Relaxed structures: amorphous Ti80Zr20 oxide

A learned potential made each cell by melting and quenching, and DFT then relaxed it at 0 K.

A cell of the glass, with its volume free (O68Ti27Zr7), relaxed in r2SCAN+rVV10:
102
Lattice="10.452 0 0 0 10.452 0 0 0 10.452" pbc="T T T"
O 0.295 7.798 0.056
O 1.984 0.737 0.247
O 3.743 4.232 0.326
O 4.404 9.997 0.281
O 8.013 8.383 0.371
Ti 6.304 9.275 0.435
O 8.756 1.991 0.466
Ti 0.815 9.646 0.515
Ti 9.754 3.592 0.646
Ti 2.119 2.624 0.97
O 8.181 4.799 0.977
Zr 9.174 6.76 0.987
O 3.987 1.915 1.147
Zr 4.144 6.21 1.083
O 0.137 5.205 1.365
O 10.004 10.372 1.507
Ti 5.285 3.139 1.628
O 5.221 7.924 1.748
Ti 3.412 0.19 1.791
Ti 7.891 0.927 1.782
O 0.275 2.506 1.819
O 2.131 9.174 1.783
O 6.758 2.245 2.211
O 5.514 4.982 2.211
O 6.763 9.9 2.275
O 2.589 6.589 2.373
O 2.214 3.968 2.468
O 2.234 1.455 2.722
O 8.087 6.881 2.704
O 0.06 7.445 2.69
Ti 1.21 5.51 2.815
Ti 0.22 1.175 3.244
Ti 5.716 8.79 3.339
O 4.351 10.24 3.322
O 4.529 2.866 3.437
O 8.784 1.005 3.51
Ti 1.534 8.438 3.495
Zr 6.983 5.338 3.568
O 8.666 4.262 3.679
O 0.898 10.061 3.878
Ti 2.914 2.989 3.989
Ti 9.064 7.768 4.074
O 6.017 7.098 4.169
O 7.756 9.046 4.383
O 0.531 2.559 4.492
O 0.517 5.366 4.525
O 2.989 8.001 4.458
Ti 9.768 3.83 5.016
O 3.209 4.567 5.047
O 0.217 7.882 5.073
O 6.149 1.456 5.328
O 6.206 4.559 5.339
O 8.346 6.688 5.349
O 5.339 9.199 5.308
Ti 4.627 0.496 5.369
O 3.063 1.644 5.358
Zr 8.011 0.417 5.532
O 8.378 2.729 5.784
Ti 6.674 7.794 5.906
O 9.85 0.199 5.95
Ti 4.534 4.972 6.143
Ti 3.05 8.107 6.298
Ti 0.112 6.59 6.411
O 4.789 6.885 6.356
O 2.012 9.489 6.464
Ti 6.748 2.988 6.627
O 9.932 4.774 6.745
O 4.746 3.197 6.91
O 7.538 9.225 6.853
O 1.872 6.83 7.027
O 4.391 0.466 7.159
Ti 3.061 2.249 7.185
O 1.813 3.53 7.316
O 6.845 6.919 7.552
Zr 0.414 10.305 7.579
O 7.334 1.505 7.713
O 10.012 7.846 7.662
O 1.992 1.023 8.016
O 3.904 8.454 8.037
O 10.086 1.854 8.134
O 6.691 4.153 8.061
O 4.173 5.292 8.06
Ti 0.286 3.837 8.281
Ti 5.088 7.007 8.373
Zr 8.154 8.257 8.681
O 0.688 5.561 8.931
Zr 3.452 10.32 8.932
O 3.883 2.199 9.008
O 9.281 10.092 8.992
Ti 8.547 1.411 9.091
Ti 1.468 7.162 9.122
O 1.62 9.226 9.114
Ti 4.746 3.799 9.155
O 6.077 8.53 9.228
O 8.987 3.731 9.274
O 8.496 6.356 9.456
Ti 7.412 4.862 9.676
O 5.714 5.96 9.938
O 3.057 6.917 9.97
O 0.983 3.315 10.094
O 6.149 3.384 10.348
O 7.098 0.383 10.422

A cell of the glass, with its volume free (O66Ti27Zr6), relaxed in r2SCAN+rVV10:
99
Lattice="10.4342 0 0 0 10.4342 0 0 0 10.4342" pbc="T T T"
O 2.543 9.26 0.048
O 7.465 8.874 0.349
Ti 10.151 2.133 0.453
O 8.994 5.63 0.532
O 6.548 3.203 0.612
O 10.414 8.845 0.62
Ti 3.111 0.779 0.686
O 0.881 3.473 0.724
O 1.517 6.796 0.765
Ti 6.819 7.144 0.849
Zr 3.552 6.182 1.098
Ti 4.793 3.35 1.18
O 4.869 0.022 1.29
O 7.451 0.768 1.312
O 5.124 7.576 1.274
Ti 8.881 9.922 1.345
O 8.816 3.3 1.371
O 3.199 2.379 1.628
Ti 1.616 8.566 1.621
O 10.129 0.987 1.986
O 5.048 4.93 2.113
O 2.47 10.322 2.224
Ti 7.365 2.329 2.336
Ti 1.58 3.578 2.381
O 2.566 4.976 2.415
O 7.571 6.653 2.394
Ti 8.87 5.15 2.479
O 3.013 7.722 2.563
O 5.564 2.578 2.834
Zr 4.605 9.133 2.817
O 8.932 9.305 2.953
O 7.529 4.225 3.339
O 0.038 4.345 3.265
O 6.41 8.826 3.252
O 0.859 8.83 3.361
Ti 0.664 0.377 3.581
O 1.654 2.098 3.598
O 7.984 1.726 3.92
Ti 5.563 4.345 3.941
O 9.433 6.435 3.855
Zr 7.923 7.99 4.238
O 4.69 0.388 4.309
Ti 3.317 1.657 4.416
O 5.183 6.037 4.428
O 3.819 3.589 4.575
Ti 2.124 8.136 4.612
O 1.688 6.41 4.712
O 2.269 0.021 4.792
O 3.987 8.386 4.76
Ti 0.151 5.429 4.936
O 10.276 0.688 5.068
Ti 7.95 2.866 5.328
O 6.312 3.591 5.504
O 7.321 6.458 5.588
O 9.372 4.004 5.761
O 6.334 8.731 5.817
O 8.952 8.698 5.844
Ti 5.376 6.961 5.996
Ti 4.917 9.784 5.962
O 2.739 2.016 6.13
O 1.278 8.7 6.159
Ti 3.149 3.982 6.297
O 1.36 4.331 6.305
O 9.971 6.366 6.511
Zr 1.291 0.559 6.578
O 4.028 5.632 6.729
O 8.039 1.762 6.785
O 5.113 0.816 7.029
Ti 10.145 8.237 7.047
O 4.142 8.418 7.103
Ti 8.039 6.367 7.341
Ti 10.295 3.966 7.543
O 0.224 2.158 7.582
O 6.192 6.556 7.717
O 4.036 3.381 7.833
O 10.103 10.134 7.798
O 8.551 4.864 8.21
O 2.29 10.203 8.198
Ti 8.827 1.196 8.284
Ti 5.394 2.053 8.346
O 8.941 7.517 8.506
O 6.382 3.653 8.638
Zr 4.883 5.188 8.622
O 1.023 8.051 8.723
O 0.708 4.971 8.81
Ti 3.46 8.581 8.785
O 7.026 0.897 9
O 9.061 2.802 9.364
O 3.72 6.846 9.423
O 5.044 9.307 9.376
Ti 0.785 9.887 9.47
Zr 0.071 6.547 9.783
O 4.591 1.606 9.908
O 9.535 0.433 9.993
Ti 7.792 4.168 10.034
O 6.547 5.739 10.12
O 1.433 1.1 10.312
O 3.961 4.475 10.35
Ti 6.18 10.301 10.35

A cell of the glass, with its volume free (O68Ti27Zr7), relaxed in r2SCAN+rVV10:
102
Lattice="10.4669 0 0 0 10.4669 0 0 0 10.4669" pbc="T T T"
O 6.417 1.529 0.144
O 6.518 5.351 0.26
Ti 9.146 7.766 0.325
O 5.203 8.027 0.291
O 3.88 3.257 0.536
Ti 10.24 0.772 0.574
O 0.66 7.486 0.698
O 3.027 8.736 0.656
O 9.208 5.972 0.796
O 10.431 2.661 0.869
O 7.47 7.867 1.118
O 8.666 0.597 1.35
Ti 5.67 6.577 1.328
O 4.105 5.805 1.444
Ti 8.005 4.58 1.505
Ti 4.569 9.543 1.63
O 3.673 0.758 1.703
O 6.256 3.272 1.674
O 0.94 10.231 1.659
Ti 7.137 1.415 1.842
O 1.161 5.011 1.883
Zr 3.02 4.252 2.109
O 6.3 10.119 2.094
Ti 0.101 6.487 2.24
O 1.941 2.425 2.462
O 8.452 2.983 2.5
O 9.454 8.207 2.471
Ti 7.454 8.611 2.813
O 6.793 5.335 2.91
O 5.574 7.826 2.925
Zr 0.077 3.33 3
O 9.316 5.208 2.95
Zr 2.082 0.489 3.204
O 3.492 9.326 3.195
Ti 6.033 3.5 3.516
O 4.253 3.678 3.662
O 8.29 10.044 3.725
O 6.459 1.682 3.757
O 3.158 6.605 3.847
O 0.424 6.874 4.119
O 0.217 1.653 4.242
O 1.761 4.24 4.222
Ti 4.24 7.925 4.311
O 7.976 7.495 4.388
Zr 8.127 5.485 4.688
Zr 9.752 8.737 4.653
O 3.215 1.281 4.761
O 9.593 3.911 4.93
O 1.14 9.603 4.852
Ti 1.84 6.058 5.127
Ti 7.299 0.402 5.152
Ti 3.003 3.143 5.231
O 6.624 4.18 5.197
O 5.987 9.546 5.19
O 5.126 6.908 5.75
O 3.642 9.264 5.738
O 7.933 2.121 5.849
Ti 9.737 2.349 5.758
O 8.813 10.184 6.049
O 3.238 4.896 6.09
Ti 4.245 0.529 6.249
O 4.586 2.63 6.194
O 2.284 7.388 6.291
O 0.703 5.406 6.576
O 10.127 7.927 6.611
Ti 1.874 9.163 6.584
O 1.882 2.757 6.672
O 8.396 5.593 6.715
O 6.099 0.961 6.765
Ti 6.326 2.949 6.754
Ti 5.803 8.351 6.781
O 7.44 8.221 7.182
O 2.744 0.471 7.283
Ti 4.367 5.711 7.37
O 10.125 2.716 7.49
O 0.46 10.26 7.492
Ti 9.763 6.229 7.573
Ti 1.657 4.354 7.874
O 5.597 4.487 7.908
O 4.982 9.719 7.91
Zr 9.086 9.328 7.997
Ti 1.217 1.423 8.102
O 4.845 7.305 8.236
O 6.96 2.469 8.419
O 3.006 5.33 8.572
O 2.29 8.603 8.711
Ti 6.095 0.668 8.862
O 0.019 4.94 8.866
O 4.492 2.027 8.964
O 9.101 7.401 8.966
O 7.538 10.151 8.981
O 1.581 2.97 9.194
O 9.903 1.356 9.286
Ti 4.109 8.649 9.346
Ti 9.886 3.226 9.586
O 1.845 0.581 9.869
Zr 5.898 3.472 9.949
O 9.997 9.441 10.046
O 4.639 10.346 10.156
O 8.239 3.654 10.272
Ti 3.434 1.517 10.392
Ti 1.453 8.995 10.375

A cell of the glass, with its volume free (O68Ti27Zr7), relaxed in r2SCAN+rVV10:
102
Lattice="10.5897 0 0 0 10.5897 0 0 0 10.5897" pbc="T T T"
O 3.821 9.729 0.044
O 2.553 2.975 0.103
Ti 5.852 5.678 0.357
O 7.408 4.613 0.527
Zr 2.822 0.836 0.687
O 8.185 2.062 0.723
Ti 0.776 3.649 0.69
Ti 8 0.122 0.804
O 9.543 6.725 0.832
O 0.324 9.249 1.187
Ti 3.786 3.892 1.473
O 4.323 6.049 1.55
O 0.977 1.61 1.551
O 6.861 6.738 1.56
O 9.717 4.024 1.672
Ti 8.39 5.585 1.825
O 8.19 9.006 1.828
O 3.816 1.979 2.08
O 2.094 4.457 2.116
Ti 10.034 8.017 2.169
O 5.304 3.842 2.379
Ti 0.534 0.201 2.523
Ti 8.447 2.825 2.531
O 2.533 10.222 2.47
O 9.243 0.6 2.557
O 7.021 1.61 2.891
O 5.208 8.506 2.856
O 0.361 6.457 3.036
Ti 7.012 8.136 3
Ti 4.458 6.712 3.245
O 7.814 4.478 3.279
O 8.651 7.045 3.336
Zr 5.179 2.12 3.645
O 2.947 7.659 3.582
Ti 1.698 5.315 3.733
O 0.025 8.903 3.823
Ti 3.582 9.456 3.782
O 6.221 6.536 4.123
O 4.879 0.13 4.248
O 0.867 0.87 4.168
O 9.18 2.512 4.197
Ti 8.226 0.602 4.286
O 3.553 5.288 4.29
O 0.993 3.766 4.385
O 7.409 9.448 4.38
O 5.833 3.731 4.838
Ti 9.979 7.001 4.788
Ti 0.19 2.362 5.133
O 3.641 2.558 5.099
Ti 6.994 5.083 5.081
O 6.865 1.264 5.377
O 1.005 6.238 5.351
O 2.681 10.045 5.417
O 9.436 0.473 5.596
O 8.862 5.743 5.63
O 4.618 8.472 5.64
Zr 0.557 9.865 5.737
Ti 4.198 4.28 5.893
Zr 6.116 9.785 6.041
O 9.646 8.299 6.072
O 1.157 1.197 6.504
O 5.559 5.578 6.465
O 7.69 3.816 6.585
Zr 3.276 1.38 6.748
O 1.575 8.236 6.744
O 10.423 3.248 6.836
O 2.683 4.78 6.776
O 7.11 7.868 6.911
Ti 3.327 8.817 7.003
Ti 1.802 6.347 7.073
O 5.243 0.707 7.237
Ti 9.282 4.609 7.177
Zr 6.993 1.962 7.374
O 4.61 3.112 7.432
O 7.573 10.354 7.48
Ti 8.627 8.842 7.58
O 3.541 7.022 7.71
Ti 5.546 7.043 7.678
O 0.179 5.915 7.793
O 10.373 10.051 7.886
O 3.075 10.297 7.999
O 5.156 8.889 8.068
O 2.312 2.422 8.259
Zr 0.27 1.57 8.386
O 8.78 1.985 8.357
O 8.886 4.868 8.96
O 6.646 2.931 9.133
O 9.145 7.998 9.07
Ti 3.847 3.055 9.166
O 5.982 6.485 9.332
Ti 4.939 10.246 9.398
Ti 10.355 6.433 9.613
O 1.006 7.775 9.599
Ti 0.171 9.417 9.708
O 1.26 0.332 9.816
O 4.353 1.457 9.805
Ti 8.273 3.191 9.817
O 10.446 2.833 9.94
O 9.217 10.419 10.208
O 4.59 4.338 10.345
O 0.862 5.201 10.389
O 6.487 10.409 10.411

A cell of the glass, with its volume free (O68Ti27Zr7), relaxed in r2SCAN+rVV10:
102
Lattice="10.578 0 0 0 10.578 0 0 0 10.578" pbc="T T T"
Ti 9.63 1.019 0.057
O 9.367 7.788 0.075
O 5.085 9.316 0.125
Zr 5.95 0.62 0.546
O 7.471 4.662 0.514
O 10.146 9.891 0.743
O 1.837 4.413 0.752
O 10.133 5.172 0.937
Zr 3.385 8.197 0.927
Ti 2.843 2.751 0.96
Ti 6.038 4.081 1.303
O 7.451 10.087 1.362
O 4.241 1.413 1.527
Ti 10.272 3.306 1.599
O 1.728 7.264 1.608
Ti 8.721 8.847 1.556
O 6.647 2.36 1.657
O 7.657 7.219 1.701
O 9.367 1.606 1.853
O 1.473 2.033 1.908
Ti 1.168 5.705 2.053
O 4.08 3.743 2.242
O 4.612 6.691 2.187
O 3.461 9.357 2.593
O 8.716 3.699 2.763
O 6.306 4.951 2.963
Ti 6.303 7.167 3.028
Ti 7.861 1.857 3.136
O 0.656 3.812 3.212
O 9.636 8.742 3.201
Ti 4.504 2.144 3.325
O 10.476 6.128 3.385
O 6.286 8.807 3.535
O 5.914 1.07 3.614
Ti 4.264 5.287 3.555
O 2.427 5.522 3.567
O 1.043 0.002 3.721
Ti 1.152 2.074 3.929
O 8.204 0.202 3.97
O 3.062 1.38 4.134
Ti 2.887 9.972 4.108
Ti 8.055 4.539 4.242
O 7.807 6.561 4.342
Ti 9.504 7.3 4.387
O 10.061 1.689 4.577
O 7.379 2.831 4.65
O 4.643 3.632 4.626
Ti 10.002 10.392 4.594
O 5.115 6.467 4.716
Ti 0.975 5.038 4.88
Zr 6.5 10.29 5.13
O 2.199 8.713 5.317
O 4.398 9.818 5.307
O 1.455 3.2 5.42
O 9.574 4.568 5.376
O 9.486 8.738 5.612
O 0.293 6.748 5.709
O 7.123 4.788 5.997
O 2.344 5.296 6.133
O 6.833 8.556 6.07
O 0.483 10.405 6.303
Zr 5.688 3.337 6.402
Zr 6.266 6.632 6.396
O 5.922 1.288 6.512
Ti 0.753 8.331 6.591
O 8.198 10.57 6.646
Ti 3.55 8.906 6.821
Ti 2.114 3.862 7.208
O 8.149 6.812 7.232
Ti 8.329 8.679 7.32
O 3.944 3.007 7.448
Zr 8.857 4.33 7.391
Ti 0.203 1.122 7.565
O 9.31 2.234 7.559
O 5.172 5.258 7.568
O 4.958 7.934 7.608
O 1.782 1.934 7.686
O 2.121 8.066 7.692
O 0.377 4.321 7.81
O 3.479 10.347 7.844
O 7.116 3.234 7.935
Zr 7.373 1.203 8.05
O 10.097 8.538 8.091
Ti 3.677 1.462 8.462
O 7.137 9.368 8.678
O 2.538 4.769 8.878
O 0.001 0.212 9.125
O 5.433 1.196 9.24
Ti 4.247 5.323 9.174
O 9.181 5.268 9.174
Ti 5.761 8.235 9.318
O 0.836 6.749 9.646
Ti 0.616 5.067 9.663
O 6.841 6.866 9.669
Ti 0.334 8.754 9.871
O 7.914 1.155 10.036
O 2.829 1.895 9.976
O 4.183 6.976 9.96
O 2.023 9.101 10.327
O 10.375 2.719 10.407
O 4.844 4.146 10.409
Ti 8.337 6.179 10.567
